Relaxed structures from a DFT study of CH2 adsorbed on Ru(0001), with a full layer of H in fcc hollows

They can include metastable forms and reference structures, such as a clean host or a free molecule. Learned potentials proposed many of the starting structures, and made any amorphous part.

A slab (CH18Ru64), relaxed in rev-vdW-DF2 with the first 32 atoms held:
83
Lattice="10.8452 0 0 -5.4226 9.3922 0 0 0 24.1272" pbc="T T F"
Ru 0 1.565 5.027
Ru 2.711 1.565 5.027
Ru 5.423 1.565 5.027
Ru 8.134 1.565 5.027
Ru -1.356 3.914 5.027
Ru 1.356 3.914 5.027
Ru 4.066 3.914 5.027
Ru 6.779 3.914 5.027
Ru -2.711 6.262 5.027
Ru 0 6.262 5.027
Ru 2.711 6.262 5.027
Ru 5.423 6.262 5.027
Ru -4.066 8.609 5.027
Ru -1.356 8.609 5.027
Ru 1.356 8.609 5.027
Ru 4.066 8.609 5.027
Ru 1.356 0.783 7.164
Ru 4.066 0.783 7.164
Ru 6.779 0.783 7.164
Ru 9.49 0.783 7.164
Ru 0 3.131 7.164
Ru 2.711 3.131 7.164
Ru 5.423 3.131 7.164
Ru 8.134 3.131 7.164
Ru -1.356 5.479 7.164
Ru 1.356 5.479 7.164
Ru 4.066 5.479 7.164
Ru 6.779 5.479 7.164
Ru -2.711 7.827 7.164
Ru 0 7.827 7.164
Ru 2.711 7.827 7.164
Ru 5.423 7.827 7.164
Ru 0.005 1.563 9.29
Ru 2.717 1.562 9.288
Ru 5.425 1.563 9.291
Ru 8.139 1.562 9.276
Ru -1.35 3.911 9.276
Ru 1.358 3.908 9.275
Ru 4.074 3.908 9.275
Ru 6.781 3.912 9.277
Ru -2.708 6.261 9.291
Ru 0.002 6.259 9.276
Ru 2.716 6.259 9.278
Ru 5.431 6.258 9.275
Ru -4.061 8.607 9.287
Ru -1.352 8.608 9.288
Ru 1.36 8.609 9.276
Ru 4.073 8.61 9.275
Ru 1.394 0.761 11.42
Ru 4.041 0.762 11.42
Ru 6.796 0.777 11.395
Ru 9.486 0.779 11.396
Ru 0.002 3.136 11.396
Ru 2.717 3.147 11.39
Ru 5.432 3.14 11.396
Ru 8.14 3.127 11.387
Ru -1.342 5.466 11.395
Ru 1.358 5.476 11.388
Ru 4.078 5.473 11.39
Ru 6.775 5.467 11.396
Ru 0.018 7.816 11.386
Ru 2.715 7.827 11.388
Ru 5.412 7.814 11.39
Ru -2.706 7.86 11.42
H -1.34 2.339 12.44
H 6.776 2.336 12.437
H 1.359 2.404 12.415
H 4.074 2.404 12.415
H -2.702 4.704 12.437
H 0.007 4.691 12.448
H 2.72 4.697 12.437
H -1.303 7.008 12.415
H 1.367 7.038 12.437
H 4.071 7.037 12.437
H 6.734 7.011 12.415
H 0.058 9.365 12.415
H 2.72 9.389 12.448
H 5.376 9.362 12.415
H 5.433 4.69 12.452
C -2.702 9.387 13.187
H 1.831 0.508 13.615
H 3.607 0.507 13.622
H -2.702 8.364 13.621

A slab (CH18Ru64), relaxed in vdW-DF2 with the first 32 atoms held:
83
Lattice="11.1785 0 0 -5.5893 9.6809 0 0 0 24.8688" pbc="T T F"
Ru 0 1.613 5.181
Ru 2.795 1.613 5.181
Ru 5.589 1.613 5.181
Ru 8.384 1.613 5.181
Ru -1.398 4.034 5.181
Ru 1.398 4.034 5.181
Ru 4.191 4.034 5.181
Ru 6.987 4.034 5.181
Ru -2.795 6.455 5.181
Ru 0 6.455 5.181
Ru 2.795 6.455 5.181
Ru 5.589 6.455 5.181
Ru -4.191 8.874 5.181
Ru -1.398 8.874 5.181
Ru 1.398 8.874 5.181
Ru 4.191 8.874 5.181
Ru 1.398 0.807 7.384
Ru 4.191 0.807 7.384
Ru 6.987 0.807 7.384
Ru 9.782 0.807 7.384
Ru 0 3.227 7.384
Ru 2.795 3.227 7.384
Ru 5.589 3.227 7.384
Ru 8.384 3.227 7.384
Ru -1.398 5.647 7.384
Ru 1.398 5.647 7.384
Ru 4.191 5.647 7.384
Ru 6.987 5.647 7.384
Ru -2.795 8.068 7.384
Ru 0 8.068 7.384
Ru 2.795 8.068 7.384
Ru 5.589 8.068 7.384
Ru 0.007 1.61 9.581
Ru 2.801 1.609 9.57
Ru 5.59 1.61 9.582
Ru 8.39 1.61 9.559
Ru -1.391 4.031 9.559
Ru 1.4 4.029 9.56
Ru 4.2 4.029 9.561
Ru 6.99 4.032 9.56
Ru 0.004 6.45 9.561
Ru 5.597 6.45 9.56
Ru -2.791 6.455 9.582
Ru 2.799 6.452 9.565
Ru -4.185 8.871 9.57
Ru -1.394 8.873 9.571
Ru 1.403 8.873 9.561
Ru 4.197 8.874 9.56
Ru 7.01 0.8 11.747
Ru 9.772 0.802 11.747
Ru 0 3.237 11.747
Ru 2.8 3.24 11.737
Ru 5.599 3.239 11.747
Ru 8.389 3.224 11.736
Ru -1.379 5.631 11.746
Ru 1.398 5.643 11.742
Ru 4.205 5.64 11.743
Ru 6.981 5.633 11.747
Ru 0.017 8.058 11.733
Ru 2.798 8.069 11.742
Ru 5.58 8.057 11.737
Ru 1.444 0.78 11.762
Ru 4.158 0.783 11.763
Ru -2.791 8.109 11.763
H 1.393 2.462 12.735
H 4.202 2.465 12.737
H -1.361 7.227 12.734
H 6.953 7.23 12.737
H 0.047 9.667 12.734
H 5.551 9.663 12.735
H -1.384 2.413 12.767
H 6.982 2.41 12.764
H 0.009 4.839 12.786
H 2.801 4.843 12.764
H 5.594 4.838 12.789
H -2.788 4.85 12.764
H 1.406 7.256 12.765
H 4.193 7.255 12.764
H 2.801 9.674 12.786
C -2.783 9.675 13.712
H 1.921 0.504 14.103
H 3.688 0.504 14.108
H -2.783 8.655 14.108

A slab (CH18Ru64), relaxed in RPBE with the first 32 atoms held:
83
Lattice="10.939 0 0 -5.4695 9.4735 0 0 0 24.336" pbc="T T F"
Ru 0 1.579 5.07
Ru 2.735 1.579 5.07
Ru 5.47 1.579 5.07
Ru 8.204 1.579 5.07
Ru -1.368 3.947 5.07
Ru 1.368 3.947 5.07
Ru 4.102 3.947 5.07
Ru 6.837 3.947 5.07
Ru -2.735 6.316 5.07
Ru 0 6.316 5.07
Ru 2.735 6.316 5.07
Ru 5.469 6.316 5.07
Ru -4.102 8.684 5.07
Ru -1.368 8.684 5.07
Ru 1.368 8.684 5.07
Ru 4.102 8.684 5.07
Ru 1.368 0.79 7.226
Ru 4.102 0.79 7.226
Ru 6.837 0.79 7.226
Ru 9.572 0.79 7.226
Ru 0 3.158 7.226
Ru 2.735 3.158 7.226
Ru 5.469 3.158 7.226
Ru 8.204 3.158 7.226
Ru -1.368 5.526 7.226
Ru 1.368 5.526 7.226
Ru 4.102 5.526 7.226
Ru 6.837 5.526 7.226
Ru -2.735 7.895 7.226
Ru 0 7.895 7.226
Ru 2.735 7.895 7.226
Ru 5.47 7.895 7.226
Ru 0.006 1.576 9.369
Ru 2.74 1.575 9.366
Ru 5.47 1.576 9.37
Ru 8.209 1.576 9.353
Ru -1.362 3.945 9.353
Ru 1.37 3.942 9.353
Ru 4.109 3.942 9.353
Ru 6.84 3.946 9.354
Ru -2.732 6.317 9.37
Ru 0.002 6.313 9.354
Ru 2.739 6.314 9.356
Ru 5.477 6.313 9.353
Ru -4.096 8.682 9.366
Ru -1.365 8.683 9.366
Ru 1.371 8.684 9.354
Ru 4.108 8.685 9.353
Ru 1.408 0.766 11.521
Ru 4.074 0.768 11.521
Ru 6.857 0.784 11.492
Ru 9.566 0.785 11.493
Ru 0.001 3.165 11.493
Ru 2.74 3.174 11.485
Ru 5.479 3.169 11.493
Ru 8.21 3.155 11.484
Ru -1.352 5.512 11.492
Ru 1.369 5.523 11.487
Ru 4.113 5.52 11.489
Ru 6.832 5.513 11.493
Ru -2.73 7.93 11.521
Ru 0.019 7.884 11.482
Ru 2.738 7.895 11.487
Ru 5.458 7.882 11.485
H -1.355 2.361 12.519
H 1.368 2.417 12.493
H 4.11 2.418 12.493
H 6.835 2.358 12.516
H -2.727 4.744 12.516
H 0.007 4.733 12.53
H 2.742 4.739 12.517
H 5.478 4.732 12.534
H -1.323 7.071 12.492
H 1.377 7.1 12.517
H 4.104 7.098 12.517
H 6.798 7.074 12.493
H 5.427 9.449 12.493
H 0.052 9.452 12.492
H 2.742 9.469 12.53
C -2.725 9.468 13.331
H 1.856 0.507 13.753
H 3.629 0.507 13.758
H -2.725 8.445 13.758
